Relaxed structures: F-43m ErNiSb(100) on I-42d CuPN2(101)

4 cells of ErNiSb(100) on 4 of CuPN2(101), with [01-1] along [10-1]; the film is strained by +0.7% and +0.3% in the plane and −0.1% along its normal. The learned potential PET-MAD placed the film on the substrate, for up to three pairs of terminations. DFT then relaxed up to 6 Å on each side of the interface, with the rest of the substrate held and the rest of the film rigid, and the same atoms of each slab alone.

The interface (40 Cu, 32 Er, 80 N, 32 Ni, 40 P and 32 Sb atoms), relaxed in r2SCAN+rVV10:
256
Lattice="0 8.8651 0 -8.9001 0 0 0 0 60.48" pbc="T T F"
Cu -8.887 6.995 7.94
Cu -4.437 6.995 7.94
N -7.353 8.017 8.052
N -2.903 8.017 8.052
Cu -8.682 0.445 8.757
Cu -4.232 0.445 8.757
N -7.778 2.101 9.361
N -3.328 2.101 9.361
P -4.482 3.327 9.364
P -0.032 3.327 9.364
N -5.594 6.464 9.389
N -1.144 6.464 9.389
P -6.693 7.699 9.459
P -2.243 7.699 9.459
N -5.893 0.247 9.997
N -1.442 0.247 9.997
N -8.145 4.657 10.05
N -3.695 4.657 10.05
P -6.66 1.656 10.438
P -2.21 1.656 10.438
P -8.895 6.029 10.464
P -4.445 6.029 10.464
N -5.538 2.832 10.704
N -1.088 2.832 10.704
N -7.771 7.242 10.707
N -3.321 7.242 10.707
Cu -6.67 4.378 11.342
Cu -2.22 4.378 11.342
Cu -8.893 8.808 11.394
Cu -4.443 8.808 11.394
N -7.431 1.325 11.912
N -2.981 1.325 11.912
N -5.222 5.767 11.931
N -0.772 5.767 11.931
Cu -4.469 2.68 12.378
Cu -0.019 2.68 12.378
Cu -6.676 7.136 12.392
Cu -2.226 7.136 12.392
N -7.789 4.273 13.187
N -3.339 4.273 13.187
N -5.565 8.707 13.191
N -1.115 8.707 13.191
P -6.682 1.048 13.33
P -2.232 1.048 13.33
P -4.455 5.477 13.337
P -0.005 5.477 13.337
N -5.939 2.434 13.832
N -1.489 2.434 13.832
N -8.164 6.867 13.832
N -3.714 6.867 13.832
P -6.675 3.821 14.313
P -2.225 3.821 14.313
P -4.45 8.254 14.313
P 0 8.254 14.313
N -7.788 0.587 14.468
N -3.337 0.587 14.468
N -5.563 5.02 14.468
N -1.113 5.02 14.468
Cu -4.45 2.164 15.275
Cu 0 2.164 15.275
Cu -6.675 6.596 15.275
Cu -2.225 6.596 15.275
N -7.411 3.551 15.756
N -2.961 3.551 15.756
N -5.186 7.983 15.756
N -0.736 7.983 15.756
Cu -6.675 0.506 16.237
Cu -2.225 0.506 16.237
Cu -4.45 4.938 16.237
Cu 0 4.938 16.237
N -5.563 2.082 17.044
N -1.113 2.082 17.044
N -7.788 6.515 17.044
N -3.337 6.515 17.044
P -6.675 3.28 17.199
P -2.225 3.28 17.199
P -4.45 7.713 17.199
P 0 7.713 17.199
N -8.164 0.235 17.68
N -3.714 0.235 17.68
N -5.939 4.668 17.68
N -1.489 4.668 17.68
P -4.45 1.623 18.161
P 0 1.623 18.161
P -6.675 6.055 18.161
P -2.225 6.055 18.161
N -7.788 2.821 18.317
N -3.337 2.821 18.317
N -5.563 7.253 18.317
N -1.113 7.253 18.317
Cu -4.45 4.397 19.124
Cu 0 4.397 19.124
Cu -6.675 8.83 19.124
Cu -2.225 8.83 19.124
N -5.186 1.352 19.605
N -0.736 1.352 19.605
N -7.411 5.785 19.605
N -2.961 5.785 19.605
Cu -6.675 2.74 20.086
Cu -2.225 2.74 20.086
Cu -4.45 7.172 20.086
Cu 0 7.172 20.086
N -5.563 4.316 20.893
N -1.113 4.316 20.893
N -7.788 8.749 20.893
N -3.337 8.749 20.893
P -4.45 1.082 21.048
P 0 1.082 21.048
P -6.675 5.514 21.048
P -2.225 5.514 21.048
N -8.164 2.469 21.529
N -3.714 2.469 21.529
N -5.939 6.902 21.529
N -1.489 6.902 21.529
P -4.455 3.857 22.025
P -0.008 3.851 22.044
P -6.673 8.293 22.008
P -2.231 8.286 22.015
N -5.56 0.631 22.175
N -1.112 0.622 22.169
N -7.782 5.048 22.182
N -3.332 5.052 22.178
Cu -2.207 2.2 22.943
Cu -8.868 6.625 22.94
Cu -4.439 6.624 22.946
Cu -6.686 2.193 23.002
N -7.424 8.027 23.429
N -2.994 8.009 23.438
N -5.191 3.599 23.476
N -0.737 3.558 23.505
Cu -8.868 0.561 23.951
Cu -4.472 0.558 23.998
Cu -2.249 4.938 23.967
Cu -6.699 4.955 23.999
N -1.105 6.511 24.625
N -5.532 6.562 24.645
N -7.75 2.096 24.749
N -3.292 2.147 24.658
P -4.414 3.324 24.917
P -2.193 7.718 24.857
P -6.677 7.75 24.879
P -8.871 3.281 24.968
N -1.438 0.236 25.272
N -5.935 0.241 25.399
N -8.149 4.666 25.439
N -3.683 4.71 25.446
P -2.27 1.55 25.846
P -0.037 6.087 25.835
P -4.492 6.13 25.864
N -7.814 7.269 25.928
P -6.658 1.627 25.955
N -3.305 7.301 26.031
N -1.088 2.741 26.142
N -5.475 2.817 26.058
Cu -2.123 4.345 26.886
Cu -6.405 4.236 27.171
N -5.306 5.936 27.225
N -0.798 5.89 27.222
Cu -3.196 0.135 27.265
Cu -6.855 7.141 27.629
Ni -7.152 2.01 28.015
Ni -2.522 6.546 27.96
Er -0.786 2.059 28.546
Er -4.731 2.001 29.096
Er -4.97 6.373 29.337
Er -0.233 6.368 29.266
Sb -2.678 4.305 29.469
Sb -7.16 8.79 29.469
Sb -7.184 3.939 29.576
Sb -2.66 8.496 29.618
Ni -4.899 4.125 30.938
Ni -0.501 4.133 30.897
Ni -0.441 8.66 30.925
Ni -4.918 8.688 30.954
Sb -0.471 1.969 32.428
Sb -4.905 1.972 32.47
Er -2.683 4.184 32.529
Sb -4.927 6.409 32.509
Sb -0.456 6.412 32.481
Er -7.141 8.639 32.532
Er -7.145 4.188 32.557
Er -2.684 8.633 32.572
Ni -7.141 1.978 34.07
Ni -2.691 1.978 34.07
Ni -7.141 6.41 34.07
Ni -2.691 6.41 34.07
Er -4.915 1.978 35.631
Er -0.465 1.978 35.631
Sb -7.14 4.195 35.633
Sb -2.69 4.195 35.633
Er -4.915 6.411 35.631
Er -0.465 6.411 35.631
Sb -7.14 8.627 35.633
Sb -2.69 8.627 35.633
Ni -4.916 4.194 37.194
Ni -0.466 4.194 37.194
Ni -4.916 8.627 37.194
Ni -0.466 8.627 37.194
Sb -4.915 1.978 38.757
Sb -0.464 1.978 38.757
Er -7.14 4.194 38.755
Er -2.69 4.194 38.755
Sb -4.915 6.411 38.757
Sb -0.464 6.411 38.757
Er -7.14 8.627 38.755
Er -2.69 8.627 38.755
Ni -7.141 1.978 40.318
Ni -2.691 1.978 40.318
Ni -7.141 6.41 40.318
Ni -2.691 6.41 40.318
Er -4.915 1.978 41.879
Er -0.465 1.978 41.879
Sb -7.14 4.195 41.881
Sb -2.69 4.195 41.881
Er -4.915 6.411 41.879
Er -0.465 6.411 41.879
Sb -7.14 8.627 41.881
Sb -2.69 8.627 41.881
Ni -4.916 4.194 43.442
Ni -0.466 4.194 43.442
Ni -4.916 8.627 43.442
Ni -0.466 8.627 43.442
Sb -4.915 1.978 45.006
Sb -0.464 1.978 45.006
Er -7.14 4.194 45.004
Er -2.69 4.194 45.004
Sb -4.915 6.411 45.006
Sb -0.464 6.411 45.006
Er -7.14 8.627 45.004
Er -2.69 8.627 45.004
Ni -7.141 1.978 46.566
Ni -2.691 1.978 46.566
Ni -7.141 6.41 46.566
Ni -2.691 6.41 46.566
Er -4.908 1.979 48.146
Er -0.471 1.981 48.145
Er -4.921 6.413 48.145
Er -0.458 6.412 48.146
Sb -7.139 4.188 48.15
Sb -2.69 4.204 48.15
Sb -7.14 8.637 48.15
Sb -2.689 8.621 48.15
Ni -4.915 4.197 49.712
Ni -0.465 4.197 49.713
Ni -4.915 8.63 49.713
Ni -0.465 8.629 49.712
Sb -4.903 1.985 51.33
Sb -0.476 1.983 51.33
Er -7.139 4.114 51.292
Er -2.687 4.287 51.29
Sb -4.926 6.415 51.33
Sb -0.453 6.418 51.33
Er -2.689 8.546 51.292
Er -7.137 8.72 51.29
Ni -2.691 1.978 52.482
Ni -7.141 6.411 52.482

The strained slab of F-43m ErNiSb(100) alone (32 Er, 32 Ni and 32 Sb atoms), relaxed in r2SCAN+rVV10:
96
Lattice="0 8.8651 0 -8.9001 0 0 0 0 38.4" pbc="T T F"
Ni -7.126 1.937 7.184
Ni -2.676 6.37 7.184
Sb -2.676 4.139 8.241
Sb -7.126 4.168 8.241
Sb -7.126 8.572 8.241
Sb -2.676 8.6 8.241
Er -4.825 1.937 8.313
Er -0.527 1.937 8.313
Er -4.977 6.37 8.313
Er -0.376 6.37 8.313
Ni -4.901 4.153 9.876
Ni -0.451 4.153 9.876
Ni -4.901 8.586 9.876
Ni -0.451 8.586 9.876
Sb -4.892 1.937 11.403
Sb -0.459 1.937 11.403
Er -7.126 4.142 11.393
Er -2.676 4.164 11.393
Sb -4.909 6.369 11.403
Sb -0.442 6.369 11.403
Er -7.126 8.597 11.393
Er -2.676 8.575 11.393
Ni -7.126 1.937 12.954
Ni -2.676 1.937 12.954
Ni -7.126 6.369 12.954
Ni -2.676 6.369 12.954
Er -4.9 1.937 14.515
Er -0.45 1.937 14.515
Sb -7.125 4.153 14.517
Sb -2.675 4.153 14.517
Er -4.9 6.369 14.515
Er -0.45 6.369 14.515
Sb -7.125 8.586 14.517
Sb -2.675 8.586 14.517
Ni -4.901 4.153 16.078
Ni -0.451 4.153 16.078
Ni -4.901 8.585 16.078
Ni -0.451 8.585 16.078
Sb -4.899 1.937 17.642
Sb -0.449 1.937 17.642
Er -7.125 4.153 17.64
Er -2.675 4.153 17.64
Sb -4.899 6.37 17.642
Sb -0.449 6.37 17.642
Er -7.125 8.586 17.64
Er -2.675 8.586 17.64
Ni -7.126 1.937 19.203
Ni -2.676 1.937 19.203
Ni -7.126 6.369 19.203
Ni -2.676 6.369 19.203
Er -4.9 1.937 20.764
Er -0.45 1.937 20.764
Sb -7.125 4.153 20.766
Sb -2.675 4.153 20.766
Er -4.9 6.369 20.764
Er -0.45 6.369 20.764
Sb -7.125 8.586 20.766
Sb -2.675 8.586 20.766
Ni -4.901 4.153 22.327
Ni -0.451 4.153 22.327
Ni -4.901 8.585 22.327
Ni -0.451 8.585 22.327
Sb -4.899 1.937 23.89
Sb -0.449 1.937 23.89
Er -7.125 4.153 23.888
Er -2.675 4.153 23.888
Sb -4.899 6.37 23.89
Sb -0.449 6.37 23.89
Er -7.125 8.586 23.888
Er -2.675 8.586 23.888
Ni -7.126 1.937 25.451
Ni -2.676 1.937 25.451
Ni -7.126 6.369 25.451
Ni -2.676 6.369 25.451
Er -4.893 1.938 27.03
Er -0.456 1.939 27.029
Sb -7.124 4.147 27.035
Sb -2.675 4.163 27.034
Er -4.906 6.372 27.029
Er -0.443 6.37 27.03
Sb -7.125 8.596 27.034
Sb -2.674 8.579 27.035
Ni -4.9 4.155 28.597
Ni -0.45 4.156 28.598
Ni -4.9 8.588 28.598
Ni -0.45 8.588 28.597
Sb -4.888 1.944 30.214
Sb -0.462 1.942 30.214
Er -7.124 4.073 30.176
Er -2.672 4.246 30.174
Sb -4.912 6.374 30.214
Sb -0.438 6.376 30.214
Er -2.674 8.505 30.176
Er -7.122 8.679 30.174
Ni -2.676 1.937 31.366
Ni -7.126 6.37 31.366
